Relaxed surfaces of BaCu2S2 (I41/amd)

Miller indices refer to the conventional cell with roughly a = 6.4 Å, c = 12.2 Å. A slab's termination, or an adsorbate's site, needn't be the most stable one. Unless it was free, the lattice is the bulk crystal's, which may come from another functional.

A (100) slab (16 Ba, 32 Cu and 32 S atoms), relaxed in r2SCAN:
80
Lattice="12.2235 0 0 0 12.7923 0 0 0 28.5923" pbc="T T F"
Ba 10.446 1.477 9.499
S 1.329 1.594 9.544
S 7.323 1.788 9.545
S 10.517 4.819 9.539
S 4.494 5.004 9.511
Cu 6.112 6.396 9.494
S 7.729 7.789 9.511
S 1.706 7.973 9.539
S 4.9 11.004 9.545
S 10.894 11.198 9.544
Ba 1.778 11.315 9.499
Cu 6.112 0 9.568
Cu 6.137 3.581 9.568
Ba 1.385 4.645 9.627
Ba 10.838 8.147 9.627
Cu 6.086 9.212 9.568
Cu 8.492 5.683 9.727
Cu 3.732 7.109 9.727
Cu 2.743 1.614 11.151
Cu 9.48 11.179 11.151
Cu 9.792 4.683 11.618
Cu 2.432 8.109 11.618
Cu 0 0 12.497
S 10.705 1.546 12.647
S 4.368 1.628 12.564
Ba 7.536 1.597 12.647
Cu 11.922 3.326 12.62
Cu 0.302 9.466 12.62
S 1.519 11.246 12.647
Ba 4.688 11.195 12.647
S 7.855 11.165 12.564
S 1.346 4.73 12.728
S 7.846 4.793 12.678
Cu 0 6.396 12.666
S 4.378 8 12.678
S 10.877 8.062 12.728
Ba 4.581 4.818 12.757
Ba 7.642 7.975 12.757
Cu 3.177 1.624 14.338
Cu 9.288 4.772 14.254
Cu 2.935 8.02 14.254
Cu 9.047 11.168 14.338
Ba 10.693 1.578 15.835
Ba 1.531 11.214 15.835
Cu 6.112 0 15.926
S 1.734 1.603 15.915
S 7.458 1.666 15.865
Ba 1.424 4.799 15.945
S 4.593 4.85 15.946
S 7.63 7.942 15.946
Ba 10.8 7.993 15.945
S 4.765 11.126 15.865
S 10.489 11.189 15.915
Cu 5.81 3.07 15.972
S 10.48 4.769 16.029
S 1.744 8.024 16.029
Cu 6.414 9.722 15.972
Cu 6.112 6.396 16.095
Cu 3.68 1.713 16.974
Cu 8.543 11.079 16.974
Cu 8.855 4.783 17.442
Cu 3.368 8.01 17.442
Cu 2.38 0.713 18.866
Cu 9.843 12.079 18.866
Ba 7.497 1.751 18.966
Cu 0.026 2.815 19.025
S 1.211 4.608 19.047
S 7.441 4.802 19.048
Cu 0 6.396 19.025
S 4.783 7.99 19.048
S 11.012 8.184 19.047
Cu 12.198 9.977 19.025
Ba 4.726 11.041 18.966
Cu 0 0 19.099
S 10.606 1.393 19.081
S 4.406 1.577 19.053
Ba 4.334 4.919 19.093
Ba 7.889 7.873 19.093
S 7.818 11.215 19.053
S 1.617 11.4 19.081
